Relaxed structures from a DFT study of Ga on Al's site next to N on O's site in Al2O3 (R-3c)

They can include metastable forms, forms that only their symmetry keeps from distorting, and reference structures, such as a clean host or a free molecule. Many lattices were held, and may come from another functional. Learned potentials proposed many of the starting structures, and made any amorphous part.

A supercell with the defect (75 Al, 1 Ga, 1 N and 113 O atoms, charge -1), relaxed in r2SCAN:
190
Lattice="4.7596 10.9917 -4.3321 7.1393 -9.6178 -4.3321 -11.8989 -1.374 -4.3321" pbc="T T T"
O -1.624 0.076 -11.834
Al 0.011 -0.004 -11.058
Al -0.004 -2.746 -10.591
Al -2.374 1.367 -10.626
Al 2.382 1.375 -10.591
O 4.016 -1.27 -9.751
O 6.184 -0.023 -9.75
O -3.106 -5.383 -9.747
O -0.92 -4.124 -9.748
O -3.107 -2.863 -9.74
O 1.65 -2.863 -9.745
O -0.716 -1.274 -9.722
O -3.306 0 -9.736
O 1.463 0.002 -9.743
O -0.723 1.264 -9.732
O 4.025 1.265 -9.745
O -3.1 2.862 -9.739
O 1.651 2.861 -9.747
O -0.916 4.128 -9.74
O -3.107 5.385 -9.747
Al -4.758 -5.497 -8.906
Al 0 -5.494 -8.905
Al -2.379 -1.37 -8.907
Al 2.376 -1.375 -8.905
Al 7.151 -1.371 -8.908
Al -4.753 2.743 -8.908
Al -0.002 2.747 -8.905
Al 4.758 2.75 -8.906
Al -2.381 6.867 -8.905
Al -4.76 -8.248 -8.419
Al -2.381 -4.119 -8.427
Al 2.376 -4.119 -8.427
Al -4.759 0 -8.426
Al -0.003 0.003 -8.42
Al 4.761 -0.006 -8.428
Al 9.505 0.033 -8.439
Al -2.379 4.117 -8.425
Al 2.378 4.123 -8.425
Al -4.757 8.243 -8.423
O -3.826 -9.618 -7.576
O -1.645 -8.352 -7.579
O -6.388 -8.339 -7.56
O -4.027 -6.757 -7.581
O 0.724 -6.751 -7.584
O -6.218 -5.495 -7.581
O -1.461 -5.493 -7.581
O 3.297 -5.485 -7.595
O -4.032 -4.234 -7.584
O 0.725 -4.228 -7.584
O 5.487 -4.232 -7.582
O 7.862 -2.652 -7.572
O -6.411 -2.64 -7.585
O -1.652 -2.638 -7.578
O 3.106 -2.636 -7.581
O -3.839 -1.375 -7.581
O 0.924 -1.372 -7.578
O 5.672 -1.381 -7.581
O 10.443 -1.372 -7.58
O -6.411 -0.112 -7.58
O -1.651 -0.111 -7.576
O 3.11 -0.112 -7.582
O -4.03 1.486 -7.578
O 0.733 1.485 -7.578
O 5.485 1.484 -7.581
O -6.217 2.749 -7.578
O -1.456 2.749 -7.577
O 3.299 2.749 -7.582
O -4.03 4.01 -7.581
O 0.729 4.009 -7.581
O 5.478 4.015 -7.577
O -6.408 5.603 -7.581
O -1.652 5.603 -7.581
O 3.109 5.605 -7.581
O -3.837 6.866 -7.583
O 0.916 6.857 -7.595
O -6.394 8.127 -7.567
O -1.656 8.125 -7.586
O -4.025 9.728 -7.582
O 7.853 -0.142 -7.546
O 8.018 2.783 -7.513
Al -7.139 -6.874 -6.738
Al -2.38 -6.869 -6.739
Al 2.373 -6.863 -6.742
Al -4.761 -2.747 -6.743
Al -0.002 -2.745 -6.736
Al 4.757 -2.742 -6.74
Al 9.518 -2.74 -6.746
Al -7.135 1.373 -6.738
Al -2.379 1.374 -6.736
Al 2.382 1.373 -6.741
Al 7.141 1.369 -6.741
Al -4.759 5.494 -6.741
Al -0.001 5.495 -6.74
Al 4.759 5.498 -6.737
Al -2.376 9.615 -6.739
Al -4.759 -5.497 -6.259
Al -0.006 -5.49 -6.255
Al 4.764 -5.474 -6.266
Al -7.138 -1.373 -6.259
Al -2.382 -1.374 -6.256
Al 2.378 -1.374 -6.258
Al 7.139 -1.374 -6.258
Al -4.759 2.744 -6.257
Al 0.001 2.748 -6.258
Al 4.762 2.748 -6.257
Al -9.511 2.755 -6.257
Al -2.38 6.869 -6.257
Al 2.382 6.864 -6.258
Al 7.142 6.868 -6.257
Al 2.389 -9.626 -6.227
N 4.007 -9.809 -5.42
O 1.633 -8.111 -5.417
O 6.51 -8.118 -5.433
O -0.928 -6.867 -5.415
O 3.792 -6.78 -5.428
O -3.109 -5.606 -5.417
O 1.629 -5.588 -5.413
O 6.412 -5.603 -5.418
O -5.492 -4.013 -5.42
O -0.734 -4.007 -5.414
O 4.028 -3.996 -5.419
O -8.055 -2.75 -5.417
O -3.304 -2.756 -5.429
O 1.456 -2.746 -5.416
O 6.217 -2.748 -5.414
O -10.233 -1.489 -5.418
O -5.496 -1.487 -5.428
O -0.727 -1.485 -5.419
O 4.028 -1.481 -5.416
O -7.867 0.112 -5.416
O -3.108 0.112 -5.419
O 1.653 0.112 -5.42
O 6.404 0.108 -5.408
O -10.415 1.39 -5.412
O -5.683 1.37 -5.417
O -0.919 1.378 -5.42
O 3.838 1.373 -5.417
O -7.863 2.64 -5.416
O -3.106 2.639 -5.42
O 1.654 2.637 -5.419
O 6.397 2.633 -5.398
O -5.489 4.232 -5.417
O -0.731 4.23 -5.413
O 4.03 4.23 -5.413
O -3.301 5.496 -5.419
O 1.457 5.481 -5.421
O 6.222 5.491 -5.415
O 4.038 6.747 -5.415
O -0.732 6.752 -5.415
O 1.649 8.283 -5.407
O 6.422 8.349 -5.41
O 3.892 9.593 -5.42
Ga 4.735 -8.289 -4.709
Al -2.384 -4.116 -4.57
Al 2.375 -4.119 -4.574
Al -9.517 0.002 -4.575
Al -4.758 -0.009 -4.56
Al 0.002 0.005 -4.575
Al 4.76 0 -4.572
Al -2.385 4.119 -4.575
Al 2.381 4.12 -4.574
Al 4.76 8.241 -4.571
Al 2.375 -6.868 -4.082
Al -4.764 -2.755 -4.101
Al -0.009 -2.743 -4.084
Al 4.76 -2.749 -4.094
Al -7.134 1.373 -4.089
Al -2.381 1.367 -4.084
Al 2.386 1.374 -4.095
Al 0.001 5.495 -4.094
Al 4.762 5.493 -4.092
O 3.111 -2.858 -3.25
O -4.049 -1.284 -3.297
O 0.746 -1.265 -3.258
O -1.43 -0.001 -3.272
O 3.306 -0.001 -3.251
O -4.042 1.281 -3.273
O 0.748 1.265 -3.262
O 3.116 2.86 -3.253
O 0.925 4.121 -3.252
O 3.104 -5.375 -3.245
O 0.919 -4.116 -3.245
O -1.659 -2.856 -3.25
O -6.223 0.001 -3.245
O -1.651 2.857 -3.242
O 3.11 5.385 -3.249
Al -2.41 -1.351 -2.384
Al 2.387 -1.377 -2.405
Al 0.017 2.744 -2.41
Al 0.01 -0.022 -1.932
